Relaxed point defects in Te2Mg3Zn7O16 (C2221)

Each is one defect in a periodic cell, named by the atoms that it adds and removes. Nearby atoms may have rearranged, and its site needn't be the most stable one. Unless it was free, the lattice is the bulk crystal's, which may come from another functional.

Li in place of one Zn atom (LiMg12O64Te8Zn27, charge +1), loosely relaxed in r2SCAN:
112
Lattice="12.0621 0 0 6.031 -6.0408 -8.5343 6.031 6.0408 -8.5343" pbc="T T T"
O 13.584 -0.041 -15.162
Mg 21.122 -1.399 -14.979
O 19.481 -0.154 -14.986
Te 18.091 -1.508 -14.935
Li 12.063 -1.351 -14.941
Mg 15.058 -1.403 -14.89
O 16.7 -0.156 -14.884
O 10.532 -0.036 -14.706
Zn 13.566 1.5 -13.866
Zn 19.612 1.517 -13.85
O 18.007 -1.479 -13.008
Zn 16.415 2.9 -12.967
O 15.051 -1.508 -12.939
O 9.236 -1.408 -12.916
O 11.879 -1.388 -12.798
Te 10.578 0.017 -12.776
Mg 16.422 -0.017 -12.803
Zn 16.419 -2.908 -12.68
O 9.201 1.385 -12.701
O 11.893 1.416 -12.739
O 15.103 1.454 -12.746
O 18.009 1.462 -12.635
Zn 10.397 3.149 -12.615
Zn 19.618 -1.492 -11.767
Zn 13.564 -1.503 -11.722
O 10.513 0.071 -10.845
Mg 15.007 1.569 -10.771
Zn 18.083 -4.27 -10.69
O 10.677 -3.21 -10.664
O 7.581 -3.064 -10.692
O 16.528 -3.054 -10.713
O 16.678 0.162 -10.748
Te 18.084 1.497 -10.716
O 16.685 2.824 -10.709
O 19.476 2.83 -10.672
Te 12.068 -4.543 -10.619
Mg 15.146 -4.472 -10.565
O 13.468 -3.216 -10.626
O 19.504 0.178 -10.637
Zn 12.07 1.771 -10.645
O 10.509 2.978 -10.643
O 13.625 2.987 -10.622
Mg 9.103 1.587 -10.516
O 13.609 0.064 -10.438
Zn 10.562 -1.502 -9.588
Zn 16.579 -1.506 -9.6
Zn 10.535 4.55 -9.569
Zn 16.588 4.537 -9.612
O 18.151 1.434 -8.794
O 12.144 -4.58 -8.7
Zn 7.693 -2.892 -8.721
Zn 13.734 3.133 -8.655
O 8.889 -4.656 -8.632
O 6.197 -4.626 -8.597
O 15.049 -4.586 -8.59
O 14.946 1.393 -8.565
O 9.001 -1.441 -8.498
O 12.249 -1.402 -8.492
Mg 7.652 0.01 -8.537
Te 13.568 -0.001 -8.511
O 12.246 1.408 -8.544
O 8.9 1.575 -8.497
O 6.212 4.651 -8.539
Mg 13.729 6.024 -8.532
Zn 13.738 -3.141 -8.369
O 14.935 -1.376 -8.439
Zn 7.495 2.972 -8.429
O 15.102 4.533 -8.395
O 8.855 4.632 -8.419
O 6.09 -1.494 -8.336
O 12.145 4.562 -8.328
Zn 10.541 -4.525 -7.485
Zn 16.587 -4.539 -7.47
Zn 16.638 1.352 -7.546
Zn 10.528 1.511 -7.485
O 13.598 -0.053 -6.586
Mg 9.113 -1.568 -6.525
O 7.427 -0.213 -6.465
O 10.506 -2.969 -6.397
O 13.616 -2.969 -6.405
O 4.619 -2.856 -6.365
O 7.44 -2.858 -6.437
Zn 12.061 -1.759 -6.401
Te 6.03 -1.559 -6.4
O 5.263 2.85 -6.386
O 6.807 2.844 -6.418
O 10.624 3.234 -6.401
O 13.498 3.234 -6.4
Mg 15.009 -1.568 -6.277
O 4.635 -0.212 -6.336
O 10.525 -0.053 -6.215
Zn 7.487 1.349 -5.253
Zn 13.594 1.511 -5.316
O 5.97 -1.494 -4.465
O 9.187 -1.377 -4.362
Zn 4.568 2.973 -4.374
O 3.059 -1.439 -4.304
O 11.873 -1.403 -4.308
Mg 4.409 0.011 -4.265
Te 10.555 -0.003 -4.29
O 11.877 1.406 -4.257
O 3.162 1.577 -4.306
O 9.177 1.392 -4.235
O 5.971 1.435 -4.007
Zn 7.543 -1.507 -3.201
Zn 13.56 -1.503 -3.213
O 10.514 0.063 -2.363
Mg 2.958 1.587 -2.287
O 4.617 0.179 -2.164
O 7.443 0.163 -2.053
O 1.548 0.07 -1.956
Te 1.482 0.017 -0.024

Li in place of one Zn atom (LiMg24O128Te16Zn55, charge -1), relaxed in r2SCAN:
224
Lattice="-12.0621 0 8.5343 -12.0621 0 -8.5343 0 -12.0816 8.5343" pbc="T T T"
O -10.533 -0.056 -6.606
Zn -12.063 -1.75 -6.403
O -13.591 -0.056 -6.195
Zn -13.71 -3.136 -4.418
O -9.007 -1.468 -4.319
O -14.923 -1.382 -4.35
O -12.239 -1.401 -4.301
Te -13.562 0 -4.265
Mg -7.67 -0.001 -4.267
O -12.137 -4.572 -4.077
Zn -16.579 -1.493 -3.205
Zn -10.548 -1.495 -3.191
O -13.468 -5.861 -2.198
Mg -15.149 -4.476 -2.241
O -13.469 -3.208 -2.161
O -10.657 -5.861 -2.087
Te -12.061 -4.523 -2.141
O -10.661 -3.212 -2.136
O -16.55 -3.066 -2.128
O -7.574 -3.056 -2.143
Mg -8.982 -4.455 -2.02
Zn -13.573 -7.529 -1.062
Zn -19.607 -1.49 -1.063
Zn -13.545 -1.509 -1.034
Zn -7.559 -1.492 -1.048
Zn -10.415 -8.944 -0.157
O -12 -4.585 -0.213
Zn -16.436 -2.903 -0.154
Zn -4.383 -2.899 -0.153
O -15.235 -4.665 -0.091
O -9.11 -4.552 -0.054
O -11.883 -10.678 -0.028
Te -16.591 -6.042 -0.002
Mg -10.424 -6.034 -0.001
O -17.916 -4.64 -0.03
O -5.86 -4.637 -0.025
O -15.124 -1.462 0.031
O -11.865 -1.42 0.014
Te -22.623 0 -0.002
Te -10.572 -0.017 0.019
Mg -4.391 -0.001 0
O -9.09 -7.507 0.051
O -15.234 -7.426 0.08
O -3.053 -1.468 0.053
O -21.262 -1.382 0.083
O -9.196 -1.383 0.086
O -11.993 -7.523 0.199
Zn -10.481 -3.129 0.227
O -18.026 -1.471 0.196
O -5.964 -1.475 0.202
Zn -13.577 -10.578 1.061
Zn -19.605 -4.531 1.067
Zn -13.569 -4.527 1.07
Zn -7.572 -4.52 1.063
O -16.565 -6.095 1.928
O -4.505 -6.097 1.929
O -10.5 -0.028 1.926
Mg -8.978 -7.604 2.028
Mg -14.952 -1.572 2.004
Mg -2.945 -1.566 2.027
O -16.545 -9.017 2.127
O -7.58 -9.017 2.139
O -10.656 -8.881 2.112
Zn -18.093 -7.791 2.131
Zn -6.034 -7.791 2.13
Te -12.062 -7.561 2.133
O -10.658 -6.232 2.08
O -22.577 -2.977 2.124
O -13.602 -2.979 2.114
O -1.547 -2.978 2.143
O -16.684 -2.831 2.1
O -4.627 -2.83 2.114
Li -12.06 -1.8 2.141
Te -18.084 -1.514 2.132
Te -6.039 -1.515 2.136
O -16.691 -0.177 2.071
O -4.627 -0.182 2.079
O -13.468 -8.88 2.155
Mg -15.146 -7.604 2.24
O -13.466 -6.233 2.187
O -10.522 -2.98 2.156
O -19.496 -2.83 2.154
O -7.44 -2.831 2.167
Mg -21.179 -1.565 2.241
O -19.496 -0.182 2.189
O -7.433 -0.177 2.196
O -19.619 -6.097 2.338
O -7.56 -6.094 2.339
Mg -9.171 -1.572 2.262
O -13.624 -0.027 2.342
Zn -16.581 -10.589 3.207
Zn -10.548 -10.577 3.209
Zn -22.613 -4.545 3.21
Zn -16.554 -4.52 3.202
Zn -10.555 -4.528 3.199
Zn -4.521 -4.532 3.204
Zn -13.65 -3.13 4.042
Zn -19.744 -9.175 4.109
Zn -7.678 -9.179 4.114
O -12.131 -7.522 4.068
O -18.159 -1.475 4.065
O -6.097 -1.471 4.071
O -15.034 -7.508 4.216
O -2.974 -7.516 4.212
O -20.951 -7.419 4.188
O -18.271 -7.441 4.239
O -8.889 -7.426 4.187
O -6.209 -7.445 4.235
O -8.999 -1.461 4.236
O -14.928 -1.383 4.183
Te -13.552 -0.017 4.249
O -14.922 -10.697 4.347
O -12.241 -10.677 4.297
O -9.003 -10.612 4.321
Te -19.592 -6.035 4.267
Mg -13.7 -6.034 4.268
Te -7.533 -6.041 4.269
Mg -1.645 -6.045 4.265
O -20.949 -4.652 4.344
O -18.264 -4.637 4.293
O -15.017 -4.555 4.321
O -6.208 -4.64 4.299
O -2.977 -4.572 4.317
O -12.259 -1.419 4.251
Zn -13.706 -8.943 4.425
O -8.888 -4.665 4.359
Zn -19.738 -2.898 4.422
Zn -7.688 -2.903 4.423
O -18.162 -10.6 4.467
O -6.097 -10.605 4.466
O -12.125 -4.584 4.48
Zn -4.516 -7.552 5.328
Zn -22.615 -7.537 5.324
Zn -16.577 -7.538 5.33
Zn -10.551 -7.53 5.327
Zn -16.565 -1.492 5.317
Zn -10.579 -1.508 5.3
O -13.593 -12.027 6.194
O -19.622 -5.975 6.196
O -7.556 -5.989 6.199
O -19.496 -11.893 6.346
O -7.433 -11.901 6.342
Mg -21.184 -10.515 6.293
Mg -9.124 -10.521 6.301
Mg -15.143 -4.456 6.287
Te -18.093 -10.559 6.401
Te -6.031 -10.567 6.401
Zn -12.058 -10.34 6.413
O -19.5 -9.243 6.382
O -16.686 -9.242 6.419
O -7.437 -9.249 6.377
O -4.625 -9.249 6.424
O -22.583 -9.106 6.409
O -13.604 -9.105 6.394
O -10.517 -9.1 6.406
O -1.546 -9.099 6.394
O -13.467 -5.861 6.354
Te -12.062 -4.523 6.407
Zn -18.094 -4.284 6.403
Zn -6.033 -4.293 6.404
O -13.464 -3.213 6.401
O -10.655 -3.208 6.427
O -16.551 -3.057 6.412
O -7.576 -3.065 6.397
O -16.689 -11.893 6.455
O -4.628 -11.9 6.46
Mg -15.002 -10.515 6.508
Mg -2.938 -10.521 6.5
O -10.656 -5.861 6.465
Mg -8.975 -4.476 6.508
O -10.537 -12.018 6.608
O -16.565 -5.976 6.605
O -4.506 -5.989 6.602
Zn -7.547 -7.552 7.471
Zn -19.61 -7.539 7.469
Zn -13.57 -7.536 7.478
Zn -13.576 -1.497 7.457
O -18.023 -10.6 8.334
O -5.965 -10.605 8.336
O -11.987 -4.571 8.344
O -9.206 -10.699 8.44
Zn -10.411 -8.959 8.382
Mg -16.447 -12.076 8.535
O -21.263 -10.698 8.454
O -11.887 -10.677 8.506
O -15.118 -10.603 8.479
O -3.058 -10.612 8.48
Te -16.594 -6.035 8.534
Mg -10.417 -6.044 8.536
O -15.236 -4.653 8.457
O -9.084 -4.573 8.484
O -9.088 -7.516 8.589
O -17.915 -7.441 8.561
O -15.235 -7.419 8.614
O -5.853 -7.445 8.564
O -11.884 -1.402 8.566
Zn -16.441 -9.174 8.692
Zn -4.381 -9.178 8.688
O -11.989 -7.516 8.734
Zn -10.411 -3.136 8.686
Zn -19.604 -10.59 9.595
Zn -13.574 -10.591 9.606
Zn -7.565 -10.596 9.587
Zn -13.572 -4.547 9.592
Mg -8.974 -7.609 10.563
O -10.656 -6.221 10.613
O -16.551 -9.019 10.663
O -7.574 -9.02 10.672
O -13.47 -8.868 10.684
O -10.654 -8.869 10.651
Te -12.062 -7.558 10.668
O -13.467 -6.222 10.722
Mg -15.151 -7.608 10.773
Zn -16.561 -10.594 11.748
Zn -10.551 -10.591 11.731
O -12.134 -7.516 12.601
Mg -7.676 -12.076 12.801
O -12.237 -10.677 12.831
O -14.919 -10.7 12.895
O -9.005 -10.603 12.856
Zn -13.712 -8.961 12.95
O -13.587 -12.019 14.728
Zn -12.069 -10.341 14.928
O -10.531 -12.028 15.142
